Relaxed structures from a DFT study of these cases:
- an O vacancy with added H near the interface of amorphous Al2O3 on amorphous InGaZnO4
- an O vacancy near the interface of amorphous Al2O3 on amorphous InGaZnO4

They can include metastable forms and reference structures, such as a clean host or a free molecule. Learned potentials proposed many of the starting structures, and made any amorphous part.

A periodic cell (Al52Ga20HIn20O157Zn20, charge +1), relaxed in r2SCAN:
270
Lattice="11 0 0 0 11 0 0 0 25.6374" pbc="T T T"
O 0.268 9.895 0.243
Ga 8.336 3.71 0.346
In 2.609 3.964 0.518
Zn 6.957 0.152 0.664
Zn 3.574 0.522 0.706
O 5.824 7.234 0.775
Ga 5.745 5.325 1.118
O 9.005 5.305 1.092
In 3.623 7.535 1.081
O 1.408 7.702 1.108
In 9.399 9.019 1.083
O 5.902 3.239 1.198
In 10.996 6.112 1.205
O 3.887 5.419 1.276
O 3.096 2.199 1.635
O 9.13 2.631 1.63
O 3.349 9.781 1.586
Zn 0.03 2.863 1.667
O 0.433 0.933 1.765
Zn 1.47 9.611 1.856
O 0.986 4.44 2.175
O 5.83 0.247 2.3
O 8.77 10.561 2.409
Ga 5.827 2.079 2.565
O 9.649 7.498 2.553
O 6.419 5.525 2.905
Zn 8.464 5.78 2.972
Ga 10.348 0.26 3.08
O 4.3 7.67 3.102
Ga 2.851 2.004 3.438
Zn 8.868 2.844 3.536
O 0.381 9.69 3.488
In 4.274 9.842 3.497
O 1.057 6.684 3.673
O 7.187 2.025 3.806
O 4.613 2.635 3.882
Zn 5.009 4.653 4.007
Ga 1.352 4.843 3.982
Ga 10.741 7.941 3.994
O 2.893 0.321 4.111
In 7.387 10.889 4.149
O 9.367 4.525 4.265
Zn 2.88 7.085 4.284
In 6.047 7.295 4.309
O 1.619 2.97 4.354
O 6.037 9.36 4.444
O 10.096 1.42 4.479
O 3.214 5.15 4.559
O 7.94 6.871 5.028
Zn 1.598 10.169 5.028
O 2.951 8.808 5.126
Ga 5.691 2.38 5.524
O 6.186 4.175 5.54
O 8.786 10.033 5.477
Zn 0.117 2.93 5.664
O 10.668 8.092 5.786
O 6.565 0.851 5.938
O 0.854 4.892 5.891
In 8.29 4.958 5.981
O 5.043 6.794 6.122
In 2.782 4.03 6.396
In 9.765 0.526 6.505
O 4.111 2.301 6.584
In 8.681 8.218 6.626
O 0.828 10.731 6.718
Zn 0.291 6.503 6.765
In 3.87 8.269 6.945
O 9.688 2.623 7.002
Zn 2.707 0.906 7.117
O 1.47 2.512 7.177
O 4.124 10.373 7.313
Zn 5.644 5.377 7.385
O 9.414 6.267 7.403
O 1.746 7.655 7.608
In 6.332 10.8 7.681
O 7.414 4.427 7.807
O 7.019 8.789 7.794
Ga 0.802 9.266 7.878
O 3.989 4.49 8.03
O 8.416 0.398 8.15
In 8.063 2.543 8.509
O 6.052 1.865 8.629
Ga 4.386 2.696 8.558
O 10.094 9.007 8.571
In 0.232 3.035 8.804
Zn 8.526 5.5 9.041
O 3.305 1.152 9.116
O 4.18 8.305 9.057
Ga 3.852 10.198 9.226
O 5.91 6.096 9.271
O 1.928 9.741 9.336
O 10.928 1.086 9.492
O 9.428 3.793 9.641
Zn 2.235 7.582 9.58
In 6.292 8.131 9.657
O 5.675 10.381 9.814
O 1.688 3.878 10.001
In 9.326 10.943 10.016
Zn 1.619 0.496 10.104
Ga 9.973 7.885 10.098
O 8.3 7.06 10.219
Ga 4.677 5.269 10.339
O 4.529 3.401 10.381
O 0.467 6.9 10.355
Zn 6.079 1.27 10.547
O 8.03 1.522 10.577
O 3.182 6.389 10.765
Ga 2.873 2.984 11.19
O 9.75 9.354 11.262
In 1.196 5.307 11.583
O 2.161 1.378 11.684
In 9.17 2.856 11.715
O 3.377 9.361 11.8
O 5.421 5.921 12.014
Zn 7.513 6.279 11.962
Ga 4.21 7.502 11.96
O 5.885 8.477 11.951
O 5.193 1.221 12.23
O 10.95 3.659 12.251
O 8.107 4.538 12.389
Zn 4.999 10.323 12.363
O 2.826 4.21 12.534
O 10.092 1.052 12.711
Ga 0.91 1.261 13.01
Ga 9.79 8.934 13.061
O 8.296 7.749 13.201
Ga 2.281 9.128 13.297
Zn 4.34 4.885 13.42
O 0.539 8.279 13.386
O 3.247 7.371 13.497
O 0.592 5.604 13.622
Ga 5.915 2.037 13.671
O 7.77 2.183 13.741
Ga 6.684 8.442 13.748
O 1.503 10.748 13.89
O 5.861 3.84 14.023
Al 0.056 3.99 14.041
Al 7.739 4.059 14.046
O 6.248 10.195 14.052
O 0.949 2.485 14.335
O 9.476 9.951 14.541
Al 0.653 6.985 14.613
In 9.309 1.086 14.752
O 9.429 3.794 14.83
O 7.466 5.581 15.032
O 3.097 9.246 15.104
O 5.738 7.617 15.214
O 4.119 5.708 15.33
Al 3.634 7.519 15.309
O 5.319 1.457 15.368
O 10.203 7.247 15.565
Al 1.917 10.449 15.625
O 1.965 6.787 15.735
Al 6.192 10.94 15.652
O 3.068 3.406 15.816
Al 5.822 5.697 15.809
Al 8.649 6.501 16.026
Al 9.819 8.986 15.985
Al 1.405 2.527 16.07
O 0.66 4.271 16.058
Al 2.443 5.056 16.066
O 7.838 0.321 16.208
O 2.236 1 16.301
Al 4.599 2.774 16.393
O 8.194 8.258 16.351
O 0.435 9.682 16.375
O 10.527 1.879 16.494
Al 9.83 3.595 16.651
O 5.742 4.115 16.774
O 5.532 9.77 16.79
Al 6.511 8.229 16.909
O 8.081 2.833 17.233
O 8.944 5.17 17.188
O 3.953 7.676 17.281
O 6.652 6.402 17.358
Al 7.284 4.348 17.61
O 2.711 10.181 17.716
Al 7.918 1.173 17.754
O 2.513 5.218 17.84
Al 4.172 9.327 17.817
O 4.293 1.946 17.915
Al 2.633 1.071 18.127
O 1.545 2.594 18.054
Al 0.964 9.595 18.084
Al 2.721 6.884 18.312
O 10.331 3.545 18.49
O 6.495 0.573 18.634
Al 10.88 1.814 18.614
O 1.372 7.963 18.572
O 10.21 9.126 18.645
Al 1.174 4.312 18.661
O 6.74 8.518 18.697
O 0.852 0.221 18.838
O 9.312 0.845 18.788
O 0.151 5.764 18.963
Al 7.213 6.807 19.124
Al 9.471 5.066 19.203
O 7.47 4.76 19.327
O 8.95 6.85 19.32
Al 10.697 7.465 19.303
Al 5.114 1.557 19.456
O 4.546 9.381 19.613
Al 6.38 10.009 19.717
Al 9.502 10.345 19.698
O 3.321 0.928 19.894
O 3.46 6.745 19.924
O 5.965 6.427 20.345
O 0.454 1.956 20.433
O 1.943 4.233 20.352
O 5.946 2.858 20.469
O 7.989 10.142 20.5
Al 1.003 0.249 20.691
Al 4.822 7.784 20.695
Al 6.179 4.675 20.785
O 5.585 0.389 20.858
O 9.767 4.732 20.939
O 2.075 9.784 20.883
Al 3.768 10.52 20.931
O 0.061 7.53 21.047
Al 2.952 5.507 21.07
O 10.439 10.437 21.164
Al 1.325 3.009 21.486
O 6.13 8.802 21.469
O 4.415 4.713 21.75
Al 6.597 1.707 21.802
Al 0.027 5.812 21.81
Al 1.646 8.191 21.784
O 3.607 8.178 22.012
O 1.79 6.294 22.145
Al 7.479 9.666 22.091
O 8.278 2.345 22.235
O 7.216 4.851 22.303
Al 8.908 4.163 22.381
O 1.083 0.591 22.506
O 2.741 2.524 22.528
O 0.42 3.965 22.635
O 3.891 10.961 22.75
Al 4.187 3.426 22.945
Al 10.788 10.4 22.899
O 6.998 0.142 22.999
O 5.624 2.401 23.141
O 9.76 5.895 23.116
O 8.835 9.054 23.194
Al 2.536 0.925 23.333
O 0.779 8.934 23.292
Al 4.182 8.045 23.638
Al 6.775 5.775 23.749
O 5.396 6.793 23.826
Al 5.362 10.931 23.756
Al 8.716 1.729 23.866
Al 9.083 7.233 23.974
H 8.53 9.46 24.06
O 10.014 0.513 24.162
O 9.333 3.51 24.21
Al 0.123 3.903 24.34
O 5.363 9.246 24.295
O 4.114 3.538 24.706
O 2.85 8.04 24.751
O 2.172 0.512 24.968
Al 1.047 8.388 25.015
Al 5.75 2.673 25.055
O 6.746 4.608 25.111
Al 6.508 8.079 25.057
O 7.529 1.93 25.188
O 1.013 5.125 25.218
O 10.259 7.628 25.237
O 5.2 0.867 25.253
O 0.593 2.541 25.352
Al 0.482 0.726 25.555
O 7.67 9.41 25.603

A periodic cell (Al52Ga20HIn20O157Zn20, charge +1), relaxed in r2SCAN:
270
Lattice="11 0 0 0 11 0 0 0 25.6374" pbc="T T T"
O 7.583 9.344 0.098
Ga 8.404 3.756 0.2
O 0.274 9.912 0.271
In 2.621 3.997 0.487
Zn 3.501 0.546 0.719
O 5.792 7.27 0.758
Zn 6.584 10.76 0.835
O 9.032 5.322 1.086
Ga 5.762 5.359 1.104
In 3.63 7.555 1.095
O 1.429 7.709 1.102
In 9.381 9.051 1.088
O 5.868 3.239 1.211
In 10.983 6.142 1.173
O 3.895 5.432 1.256
O 9.118 2.671 1.548
O 3.055 2.229 1.622
Zn 0.017 2.897 1.597
O 3.346 9.803 1.615
O 0.386 0.968 1.733
Zn 1.464 9.629 1.871
O 1.005 4.468 2.111
O 5.709 0.247 2.44
O 8.755 10.542 2.476
Ga 5.841 2.096 2.58
O 9.639 7.513 2.563
O 6.42 5.554 2.897
Zn 8.472 5.78 2.938
Ga 10.336 0.289 3.072
O 4.298 7.688 3.122
Ga 2.84 2.024 3.429
Zn 8.864 2.863 3.449
O 0.372 9.71 3.492
In 4.239 9.856 3.562
O 1.055 6.698 3.667
O 7.207 2.019 3.794
O 4.605 2.652 3.88
Ga 1.353 4.858 3.941
Zn 5.005 4.671 3.986
Ga 10.73 7.953 3.992
O 2.859 0.354 4.143
In 7.389 10.893 4.199
O 1.594 2.996 4.319
O 9.355 4.521 4.251
Zn 2.873 7.095 4.294
In 6.049 7.309 4.32
O 10.085 1.439 4.482
O 3.21 5.158 4.545
O 6.023 9.37 4.498
Zn 1.559 10.182 5.035
O 7.93 6.882 5.06
O 2.922 8.823 5.142
Ga 5.666 2.401 5.53
O 6.172 4.19 5.532
O 8.775 10.047 5.532
Zn 0.086 2.962 5.63
O 10.668 8.107 5.788
O 0.846 4.908 5.867
O 6.555 0.884 5.955
In 8.284 4.959 5.97
O 5.021 6.8 6.125
In 2.764 4.046 6.385
In 9.767 0.554 6.516
O 4.089 2.314 6.583
In 8.678 8.222 6.644
O 0.82 10.743 6.739
Zn 0.286 6.51 6.754
O 9.68 2.647 7.01
In 3.859 8.276 6.952
Zn 2.687 0.915 7.102
O 1.448 2.526 7.155
O 4.121 10.379 7.317
Zn 5.631 5.381 7.377
O 9.415 6.268 7.407
O 1.736 7.659 7.617
In 6.324 10.81 7.687
O 7.403 4.437 7.8
O 7.016 8.803 7.816
Ga 0.789 9.267 7.883
O 3.972 4.499 8.031
O 8.402 0.418 8.157
In 8.044 2.555 8.51
O 6.03 1.877 8.635
Ga 4.361 2.702 8.554
O 10.083 9.013 8.586
In 0.211 3.046 8.782
Zn 8.517 5.507 9.034
O 3.28 1.16 9.105
O 4.167 8.311 9.065
Ga 3.836 10.205 9.226
O 5.898 6.098 9.269
O 1.915 9.747 9.343
O 10.903 1.103 9.498
O 9.414 3.802 9.648
Zn 2.223 7.584 9.587
In 6.279 8.132 9.661
O 5.652 10.392 9.833
O 1.664 3.88 9.999
In 9.306 10.947 10.019
Zn 1.598 0.51 10.088
Ga 9.958 7.889 10.112
O 8.289 7.057 10.228
Ga 4.66 5.268 10.325
O 4.503 3.402 10.384
O 0.454 6.905 10.368
Zn 6.056 1.288 10.55
O 8.009 1.529 10.582
O 3.168 6.382 10.765
Ga 2.846 2.989 11.192
O 9.722 9.36 11.275
In 1.165 5.298 11.581
O 2.145 1.376 11.679
In 9.164 2.857 11.706
O 3.376 9.345 11.797
O 5.409 5.91 12.011
Zn 7.506 6.273 11.963
Ga 4.203 7.492 11.955
O 5.884 8.464 11.957
O 5.168 1.215 12.232
O 10.958 3.615 12.263
Zn 5.006 10.313 12.338
O 8.103 4.534 12.401
O 2.794 4.206 12.55
O 10.067 1.036 12.716
Ga 0.888 1.257 12.996
Ga 9.776 8.948 13.075
O 8.293 7.742 13.223
Ga 2.279 9.12 13.288
Zn 4.319 4.887 13.414
O 0.531 8.283 13.374
O 3.246 7.356 13.496
O 0.525 5.6 13.605
Ga 5.884 2.03 13.673
O 7.736 2.17 13.74
Ga 6.675 8.429 13.757
O 1.5 10.742 13.872
O 5.835 3.837 14.034
Al 7.722 4.038 14.048
Al 0.048 3.968 14.054
O 6.237 10.181 14.059
O 0.918 2.443 14.357
Al 0.639 6.982 14.589
O 9.471 9.956 14.568
In 9.29 1.099 14.754
O 9.411 3.74 14.833
O 7.46 5.56 15.04
O 3.088 9.236 15.102
O 5.736 7.593 15.228
Al 3.619 7.505 15.308
O 5.297 1.443 15.371
O 4.1 5.693 15.352
O 10.207 7.252 15.564
Al 1.901 10.441 15.6
O 1.948 6.773 15.708
Al 6.181 10.931 15.654
O 3.046 3.401 15.842
Al 5.809 5.675 15.807
O 0.635 4.263 16.015
Al 8.66 6.493 15.999
Al 9.819 8.982 16.011
Al 1.395 2.509 16.085
Al 2.399 5.048 16.069
O 7.821 0.341 16.214
O 2.223 0.973 16.318
Al 4.588 2.767 16.395
O 8.19 8.238 16.354
O 0.442 9.674 16.371
O 10.534 1.894 16.556
Al 9.833 3.612 16.661
O 5.743 4.098 16.785
O 5.543 9.75 16.801
Al 6.515 8.205 16.92
O 8.968 5.181 17.17
O 8.095 2.847 17.262
O 3.94 7.666 17.278
O 6.648 6.369 17.382
Al 7.298 4.372 17.601
Al 7.896 1.184 17.763
Al 4.183 9.313 17.826
O 2.71 10.143 17.753
O 4.277 1.928 17.907
O 2.383 5.237 17.851
Al 2.619 1.038 18.14
O 1.545 2.582 18.061
Al 0.962 9.573 18.08
Al 2.731 6.875 18.323
O 10.36 3.6 18.538
O 1.308 7.881 18.512
Al 10.877 1.803 18.586
O 10.183 9.117 18.601
O 6.484 0.561 18.652
O 6.763 8.49 18.714
O 0.846 0.208 18.834
O 9.301 0.86 18.781
Al 1.214 4.247 18.788
Al 7.239 6.785 19.131
O 7.494 4.736 19.342
O 8.999 6.798 19.292
Al 10.694 7.483 19.339
Al 5.091 1.524 19.439
Al 9.438 5.005 19.364
O 0.227 5.662 19.524
O 4.567 9.358 19.621
Al 9.482 10.344 19.664
Al 6.39 9.978 19.765
O 3.349 0.899 19.89
O 3.555 6.703 19.884
O 2.159 4.092 20.342
O 0.472 1.961 20.424
O 5.941 2.836 20.449
O 6.027 6.407 20.395
O 7.988 10.181 20.507
Al 0.957 0.228 20.714
Al 4.877 7.775 20.706
Al 6.169 4.65 20.816
O 5.584 0.353 20.887
O 2.069 9.778 20.858
Al 3.753 10.48 20.939
Al 3.039 5.464 21.04
O 0.066 7.669 21.036
O 9.563 4.78 21.147
O 10.418 10.432 21.107
Al 1.409 2.954 21.484
O 6.194 8.801 21.464
Al 0.109 5.816 21.553
Al 6.557 1.661 21.72
O 4.458 4.651 21.784
Al 1.654 8.202 21.782
O 1.844 6.316 21.988
O 3.649 8.197 21.99
Al 7.61 9.576 22.115
O 8.234 2.183 22.226
Al 8.75 3.898 22.407
O 7.143 4.727 22.371
O 0.989 0.516 22.529
O 0.531 4.011 22.536
O 2.748 2.422 22.556
O 3.854 10.899 22.758
Al 4.2 3.32 22.943
Al 10.626 10.226 22.872
O 9.049 9.037 22.982
O 7.104 0.077 23.077
O 5.538 2.139 23.116
O 10.354 6.298 23.175
Al 2.46 0.819 23.326
O 0.835 8.92 23.31
Al 4.213 8.119 23.628
Al 5.358 0.038 23.729
Al 8.405 1.241 23.789
Al 6.865 5.824 23.751
H 0.061 6.185 23.843
O 5.502 6.901 23.796
Al 9.185 7.48 23.856
O 9.351 3.869 24.108
O 9.936 0.425 24.166
Al 0.139 3.888 24.228
O 5.366 9.334 24.295
O 4.169 3.511 24.689
O 2.888 8.058 24.751
O 2.134 0.503 24.982
O 7.532 2.118 25.032
Al 6.476 8.111 25.031
Al 1.084 8.447 25.039
Al 5.766 2.645 25.124
O 1.001 5.145 25.127
O 6.752 4.72 25.161
O 5.235 0.837 25.337
O 0.528 2.536 25.267
O 10.251 7.688 25.281
Al 0.407 0.725 25.509

A periodic cell (Al52Ga20HIn20O157Zn20, charge +1), relaxed in r2SCAN:
270
Lattice="11 0 0 0 11 0 0 0 25.6374" pbc="T T T"
O 7.555 9.38 0.172
O 0.237 9.891 0.226
Ga 8.343 3.671 0.315
In 2.572 3.932 0.489
Zn 6.803 0.1 0.609
Zn 3.567 0.493 0.692
O 5.862 7.281 0.754
Ga 5.715 5.16 1.115
O 8.977 5.263 1.096
In 10.931 6.096 1.126
In 3.471 7.509 1.113
O 1.336 7.696 1.098
In 9.38 9.036 1.077
O 5.849 3.192 1.186
O 3.884 5.432 1.195
O 3.091 2.192 1.619
O 9.118 2.596 1.62
H 6.095 7.634 1.621
O 3.323 9.73 1.581
Zn 0.02 2.837 1.671
O 0.427 0.904 1.759
Zn 1.44 9.678 1.818
O 0.963 4.444 2.148
O 5.648 0.247 2.196
O 9.675 7.461 2.546
Ga 5.814 2.025 2.562
O 8.835 10.484 2.562
O 6.421 5.545 2.854
Zn 8.487 5.739 2.972
Ga 10.406 0.25 3.142
O 4.425 7.669 3.051
Ga 2.881 1.986 3.421
Zn 8.861 2.78 3.53
O 0.446 9.671 3.508
In 4.346 9.863 3.452
O 1.179 6.695 3.661
O 7.183 1.921 3.784
O 4.639 2.632 3.884
Ga 1.391 4.843 3.94
Zn 5.077 4.643 4.031
Ga 10.813 7.904 3.952
O 2.942 0.308 4.106
O 1.654 2.963 4.326
O 9.343 4.47 4.257
Zn 2.994 7.074 4.291
In 7.561 10.872 4.32
In 6.101 7.316 4.412
O 6.145 9.38 4.368
O 10.094 1.4 4.536
O 3.267 5.134 4.527
Zn 1.675 10.112 5.016
O 7.979 6.85 5.079
O 3.083 8.797 5.117
Ga 5.719 2.336 5.526
O 6.242 4.128 5.536
Zn 0.107 2.868 5.615
O 10.723 8.033 5.745
O 8.876 10.068 5.728
O 0.863 4.853 5.836
O 6.648 0.861 6.025
In 8.331 4.922 6
O 5.061 6.757 6.149
In 2.787 3.976 6.332
O 4.121 2.256 6.553
Zn 0.351 6.465 6.731
In 8.779 8.184 6.706
O 0.947 10.678 6.73
In 9.887 0.492 6.826
In 3.925 8.257 6.981
Zn 2.739 0.857 7.091
O 1.472 2.482 7.144
O 9.699 2.619 7.055
Zn 5.658 5.341 7.416
O 9.482 6.199 7.403
O 4.197 10.346 7.353
O 1.83 7.597 7.596
O 7.428 4.436 7.831
O 7.029 8.751 7.804
In 6.41 10.789 7.768
Ga 0.874 9.195 7.865
O 3.978 4.458 7.981
O 8.43 0.391 8.395
In 8.048 2.553 8.548
Ga 4.365 2.683 8.525
O 10.161 8.878 8.468
O 6.033 1.874 8.632
In 0.242 3.062 8.762
Zn 8.561 5.517 9.045
O 3.304 1.142 9.091
O 4.21 8.282 9.099
O 10.914 1.034 9.295
O 5.912 6.071 9.299
O 1.954 9.711 9.343
Ga 3.874 10.176 9.257
Zn 2.254 7.549 9.593
O 9.461 3.824 9.655
In 6.318 8.114 9.669
O 5.671 10.393 9.893
Zn 1.603 0.513 9.998
O 1.657 3.903 10.008
Ga 9.988 7.929 10.08
O 8.318 7.075 10.22
In 9.365 0.2 10.405
O 4.506 3.39 10.373
Ga 4.69 5.255 10.375
O 0.475 6.927 10.387
Zn 5.996 1.359 10.556
O 7.925 1.725 10.655
O 3.183 6.359 10.79
Ga 2.844 2.999 11.177
O 9.741 9.36 11.27
O 2.116 1.384 11.606
In 1.189 5.328 11.614
In 9.146 3.031 11.712
O 3.408 9.343 11.787
O 5.412 5.902 12.046
Zn 7.5 6.364 11.981
Ga 4.22 7.489 11.975
O 5.915 8.439 11.982
O 5.174 1.218 12.262
O 10.972 3.646 12.3
Zn 5.047 10.309 12.312
O 10.072 0.999 12.419
O 8.115 4.649 12.457
O 2.799 4.18 12.567
Ga 0.861 1.256 12.915
Ga 9.8 8.949 13.081
O 8.308 7.783 13.247
Ga 2.287 9.128 13.268
Zn 4.333 4.851 13.438
O 0.539 8.29 13.396
O 3.232 7.371 13.496
O 0.541 5.623 13.634
Ga 5.954 2.013 13.679
O 7.821 2.2 13.74
Ga 6.689 8.458 13.797
O 1.495 10.763 13.817
O 5.873 3.817 14.018
Al 0.034 4.001 14.097
Al 7.721 4.098 14.083
O 6.265 10.216 14.061
O 0.724 2.351 14.356
Al 0.632 7.005 14.631
O 9.511 10.008 14.557
In 9.329 1.121 14.781
O 9.393 3.828 14.873
O 7.435 5.616 15.058
O 3.082 9.265 15.079
O 5.711 7.635 15.234
O 4.106 5.713 15.324
Al 3.615 7.537 15.309
O 5.332 1.468 15.375
O 10.195 7.286 15.601
Al 1.898 10.476 15.557
O 1.955 6.79 15.733
Al 6.191 10.948 15.67
O 3.039 3.395 15.762
Al 5.797 5.741 15.839
O 0.663 4.261 15.988
Al 2.437 5.056 16.049
Al 8.638 6.529 16.037
Al 9.812 9.029 16.044
Al 1.363 2.514 16.064
O 7.836 0.342 16.22
O 2.214 1.002 16.284
O 8.164 8.289 16.334
O 0.456 9.712 16.344
Al 4.582 2.79 16.373
O 10.487 1.894 16.539
Al 9.767 3.595 16.689
O 5.712 4.143 16.774
O 5.522 9.781 16.799
Al 6.498 8.249 16.937
O 8.916 5.19 17.202
O 8.041 2.858 17.259
O 3.937 7.692 17.281
O 6.627 6.423 17.385
Al 7.244 4.381 17.63
O 2.726 10.208 17.733
Al 7.888 1.191 17.772
O 2.498 5.219 17.825
Al 4.171 9.338 17.84
O 4.271 1.976 17.896
O 1.524 2.605 18.039
Al 2.622 1.081 18.121
Al 0.983 9.623 18.053
Al 2.707 6.889 18.311
O 10.316 3.557 18.501
O 1.364 7.985 18.545
O 10.173 9.13 18.526
O 6.463 0.587 18.637
Al 10.863 1.815 18.628
Al 1.161 4.321 18.665
O 6.724 8.535 18.719
O 0.841 0.226 18.837
O 9.293 0.855 18.779
O 0.135 5.78 18.911
Al 9.457 5.094 19.201
Al 7.201 6.827 19.156
O 7.449 4.796 19.343
O 8.942 6.878 19.315
Al 10.694 7.481 19.261
Al 5.094 1.579 19.442
O 4.538 9.39 19.638
Al 9.474 10.327 19.641
Al 6.366 10.022 19.773
O 3.325 0.958 19.873
O 3.446 6.755 19.925
O 0.437 1.943 20.442
O 5.935 2.882 20.448
O 1.919 4.241 20.351
O 5.953 6.448 20.384
O 7.98 10.191 20.487
Al 0.949 0.218 20.722
Al 4.824 7.81 20.724
Al 6.159 4.689 20.808
O 5.565 0.418 20.869
O 9.749 4.763 20.932
O 2.082 9.784 20.874
Al 3.744 10.556 20.911
O 0.084 7.532 20.997
Al 2.931 5.518 21.075
O 10.424 10.374 21.089
Al 1.283 3.02 21.483
O 6.159 8.846 21.483
Al 6.601 1.724 21.766
O 4.382 4.699 21.756
Al 10.995 5.848 21.814
Al 1.647 8.188 21.778
O 3.61 8.14 22.04
Al 7.589 9.652 22.114
O 8.262 2.377 22.212
O 1.766 6.287 22.153
O 7.194 4.866 22.328
Al 8.903 4.185 22.388
O 0.976 0.493 22.537
O 2.672 2.486 22.532
O 0.363 3.969 22.625
O 3.846 10.955 22.724
Al 4.138 3.385 22.924
Al 10.589 10.237 22.877
O 7.048 0.177 22.986
O 9.01 9.05 22.997
O 5.585 2.368 23.105
O 9.714 5.954 23.102
Al 2.446 0.859 23.317
O 0.77 8.877 23.277
Al 4.174 8.063 23.67
Al 5.362 10.96 23.661
Al 8.641 1.665 23.826
Al 6.793 5.813 23.767
Al 9.118 7.436 23.827
O 5.394 6.816 23.943
O 9.966 0.51 24.171
O 9.305 3.511 24.206
O 5.376 9.283 24.246
Al 0.092 3.882 24.33
O 4.098 3.525 24.687
O 2.837 8.052 24.776
Al 6.576 8.139 24.941
O 2.143 0.499 24.976
Al 5.712 2.633 25.022
Al 1.007 8.385 25
O 6.734 4.651 25.142
O 5.164 0.852 25.188
O 7.481 1.96 25.165
O 1.001 5.112 25.184
O 10.22 7.638 25.223
O 0.58 2.538 25.353
Al 0.425 0.714 25.503
